Relaxed structures from a DFT study of anatase TiO2 with 2 Al for Ti and 1 O vacancy in 16 formula units; lowest arrangement found, stress-free

They can include metastable forms, forms that only their symmetry keeps from distorting, and reference structures, such as a clean host or a free molecule. Many lattices were held, and may come from another functional. Learned potentials proposed many of the starting structures, and made any amorphous part.

A crystal, started in the anatase structure (Al2Ti14O31), loosely relaxed in PBEsol with the lattice free:
{"group": "Pm", "cell": {"a": 7.603, "b": 7.435, "c": 9.634, "beta": 91.18}, "sites": [["Al", "1b", 0.2276, 0.5, 0.4853], ["Al", "1b", 0.9698, 0.5, 0.7665], ["O", "1a", 0.2495, 0, 0.7107], ["O", "1a", 0.2618, 0, 0.2964], ["O", "1a", 0.4839, 0, 0.9673], ["O", "1a", 0.4946, 0, 0.5504], ["O", "1a", 0.7462, 0, 0.3036], ["O", "1a", 0.7482, 0, 0.7133], ["O", "1a", 0.9875, 0, 0.9562], ["O", "1a", 0.9925, 0, 0.5485], ["O", "1b", 0.0192, 0.5, 0.5721], ["O", "1b", 0.2406, 0.5, 0.2963], ["O", "1b", 0.3983, 0.5, 0.6103], ["O", "1b", 0.4841, 0.5, 0.9664], ["O", "1b", 0.7452, 0.5, 0.6996], ["O", "1b", 0.7778, 0.5, 0.2999], ["O", "1b", 0.9751, 0.5, 0.9603], ["O", "2c", 0.0097, 0.2573, 0.7957], ["O", "2c", 0.2332, 0.2493, 0.4573], ["O", "2c", 0.2411, 0.2515, 0.0482], ["O", "2c", 0.4984, 0.2589, 0.2148], ["O", "2c", 0.5042, 0.2476, 0.8055], ["O", "2c", 0.7375, 0.2564, 0.4662], ["O", "2c", 0.7425, 0.2463, 0.0509], ["O", "2c", 0.9964, 0.239, 0.2103], ["Ti", "1a", 0.0032, 0, 0.752], ["Ti", "1a", 0.2435, 0, 0.5051], ["Ti", "1a", 0.4985, 0, 0.7553], ["Ti", "1a", 0.7418, 0, 0.5114], ["Ti", "1b", 0.521, 0.5, 0.7634], ["Ti", "1b", 0.794, 0.5, 0.5012], ["Ti", "2c", 0.2452, 0.2479, 0.2546], ["Ti", "2c", 0.4899, 0.2487, 0.0111], ["Ti", "2c", 0.748, 0.2477, 0.2518], ["Ti", "2c", 0.9937, 0.2494, 0.0044]]}

A crystal, started in the anatase structure (Al2Ti14O31), loosely relaxed in PBEsol with the lattice free:
{"group": "Pm", "cell": {"a": 7.587, "b": 7.437, "c": 9.63, "beta": 91.02}, "sites": [["Al", "1a", 0.2196, 0, 0.7367], ["Al", "1a", 0.7807, 0, 0.7352], ["O", "1a", 0.002, 0, 0.8007], ["O", "1a", 0.2333, 0, 0.5452], ["O", "1a", 0.3221, 0, 0.9054], ["O", "1a", 0.4777, 0, 0.2126], ["O", "1a", 0.7275, 0, 0.9284], ["O", "1a", 0.7599, 0, 0.5436], ["O", "1a", 0.9648, 0, 0.2031], ["O", "1b", 0.2459, 0.5, 0.5445], ["O", "1b", 0.2489, 0.5, 0.959], ["O", "1b", 0.4717, 0.5, 0.2139], ["O", "1b", 0.4949, 0.5, 0.7986], ["O", "1b", 0.7422, 0.5, 0.5489], ["O", "1b", 0.75, 0.5, 0.9583], ["O", "1b", 0.9849, 0.5, 0.2023], ["O", "1b", 0.9949, 0.5, 0.7932], ["O", "2c", 0.005, 0.2438, 0.0396], ["O", "2c", 0.2351, 0.2433, 0.2942], ["O", "2c", 0.2476, 0.248, 0.7062], ["O", "2c", 0.4912, 0.2471, 0.46], ["O", "2c", 0.5144, 0.2539, 0.0527], ["O", "2c", 0.735, 0.2432, 0.7098], ["O", "2c", 0.7373, 0.2536, 0.2965], ["O", "2c", 0.991, 0.2585, 0.4564], ["Ti", "1a", 0.5052, 0, 0.0153], ["Ti", "1a", 0.9604, 0, 0.9954], ["Ti", "1b", 0.0011, 0.5, 0.9961], ["Ti", "1b", 0.2452, 0.5, 0.7518], ["Ti", "1b", 0.5, 0.5, 0.0011], ["Ti", "1b", 0.7416, 0.5, 0.7539], ["Ti", "2c", 0.2408, 0.2506, 0.5021], ["Ti", "2c", 0.4865, 0.2536, 0.2578], ["Ti", "2c", 0.7416, 0.2508, 0.502], ["Ti", "2c", 0.9876, 0.2504, 0.2536]]}

A crystal, started in the anatase structure (Al2Ti14O31), loosely relaxed in PBEsol with the lattice free:
{"group": "Pmm2", "cell": {"a": 7.471, "b": 7.518, "c": 9.602}, "sites": [["Al", "2h", 0.5, 0.2754, 0.2604], ["O", "1a", 0, 0, 0.2016], ["O", "1a", 0, 0, 0.786], ["O", "1b", 0, 0.5, 0.2076], ["O", "1b", 0, 0.5, 0.7963], ["O", "1c", 0.5, 0, 0.7895], ["O", "1d", 0.5, 0.5, 0.2083], ["O", "1d", 0.5, 0.5, 0.7988], ["O", "2e", 0.2472, 0, 0.9507], ["O", "2e", 0.2487, 0, 0.5402], ["O", "2f", 0.2463, 0.5, 0.5424], ["O", "2f", 0.2551, 0.5, 0.9614], ["O", "2g", 0, 0.2506, 0.0404], ["O", "2g", 0, 0.2528, 0.4522], ["O", "2h", 0.5, 0.2226, 0.071], ["O", "2h", 0.5, 0.257, 0.4535], ["O", "4i", 0.2532, 0.2508, 0.705], ["O", "4i", 0.2552, 0.2373, 0.29], ["Ti", "1a", 0, 0, 0.9987], ["Ti", "1b", 0, 0.5, 0.0018], ["Ti", "1c", 0.5, 0, 0.985], ["Ti", "1d", 0.5, 0.5, 0.0104], ["Ti", "2e", 0.2457, 0, 0.7436], ["Ti", "2f", 0.2514, 0.5, 0.7479], ["Ti", "2g", 0, 0.2481, 0.2479], ["Ti", "4i", 0.2503, 0.2503, 0.4955]]}

A crystal, started in the anatase structure (Al2Ti14O31), relaxed in PBEsol with the lattice free:
{"group": "P2/m", "cell": {"a": 7.625, "b": 7.436, "c": 9.631, "beta": 91.12}, "sites": [["Al", "2m", 0.0874, 0, 0.1322], ["O", "1d", 0.5, 0, 0], ["O", "2m", 0.0977, 0, 0.3268], ["O", "2m", 0.1358, 0, 0.9403], ["O", "2m", 0.3745, 0, 0.6605], ["O", "2n", 0.1218, 0.5, 0.3258], ["O", "2n", 0.1235, 0.5, 0.9175], ["O", "2n", 0.378, 0.5, 0.0801], ["O", "2n", 0.3881, 0.5, 0.6626], ["O", "4o", 0.1265, 0.2574, 0.5794], ["O", "4o", 0.1321, 0.2428, 0.164], ["O", "4o", 0.3654, 0.2528, 0.8242], ["O", "4o", 0.3713, 0.2447, 0.4158], ["Ti", "2m", 0.3466, 0, 0.8592], ["Ti", "2n", 0.1287, 0.5, 0.1208], ["Ti", "2n", 0.3728, 0.5, 0.876], ["Ti", "4o", 0.1213, 0.2499, 0.3727], ["Ti", "4o", 0.3742, 0.2537, 0.6171]]}

A crystal, started in the anatase structure (Al2Ti14O31), relaxed in r2SCAN+rVV10 with the lattice free:
{"group": "P2/m", "cell": {"a": 7.623, "b": 7.44, "c": 9.612, "beta": 91.12}, "sites": [["Al", "2m", 0.0873, 0, 0.1317], ["O", "1d", 0.5, 0, 0], ["O", "2m", 0.0955, 0, 0.3265], ["O", "2m", 0.1351, 0, 0.9401], ["O", "2m", 0.3723, 0, 0.6602], ["O", "2n", 0.1232, 0.5, 0.9166], ["O", "2n", 0.1233, 0.5, 0.3255], ["O", "2n", 0.3779, 0.5, 0.0801], ["O", "2n", 0.3893, 0.5, 0.6618], ["O", "4o", 0.1264, 0.2589, 0.5797], ["O", "4o", 0.1328, 0.2416, 0.163], ["O", "4o", 0.3654, 0.2528, 0.8245], ["O", "4o", 0.3712, 0.243, 0.4154], ["Ti", "2m", 0.3461, 0, 0.8594], ["Ti", "2n", 0.1289, 0.5, 0.1209], ["Ti", "2n", 0.3728, 0.5, 0.8757], ["Ti", "4o", 0.1212, 0.2494, 0.372], ["Ti", "4o", 0.374, 0.2536, 0.6173]]}

A crystal, started in the anatase structure (Al2Ti14O31), relaxed in LDA with the lattice free:
{"group": "P2/m", "cell": {"a": 7.559, "b": 7.381, "c": 9.553, "beta": 91.19}, "sites": [["Al", "2m", 0.0886, 0, 0.132], ["O", "1d", 0.5, 0, 0], ["O", "2m", 0.0964, 0, 0.3271], ["O", "2m", 0.1354, 0, 0.94], ["O", "2m", 0.3748, 0, 0.6597], ["O", "2n", 0.1211, 0.5, 0.3259], ["O", "2n", 0.1234, 0.5, 0.917], ["O", "2n", 0.3782, 0.5, 0.0804], ["O", "2n", 0.3891, 0.5, 0.6629], ["O", "4o", 0.1266, 0.2578, 0.5796], ["O", "4o", 0.1331, 0.2427, 0.1637], ["O", "4o", 0.3649, 0.2527, 0.8242], ["O", "4o", 0.3713, 0.2447, 0.4154], ["Ti", "2m", 0.3463, 0, 0.8587], ["Ti", "2n", 0.1291, 0.5, 0.1209], ["Ti", "2n", 0.3726, 0.5, 0.8757], ["Ti", "4o", 0.1207, 0.2499, 0.3727], ["Ti", "4o", 0.3751, 0.2536, 0.6173]]}
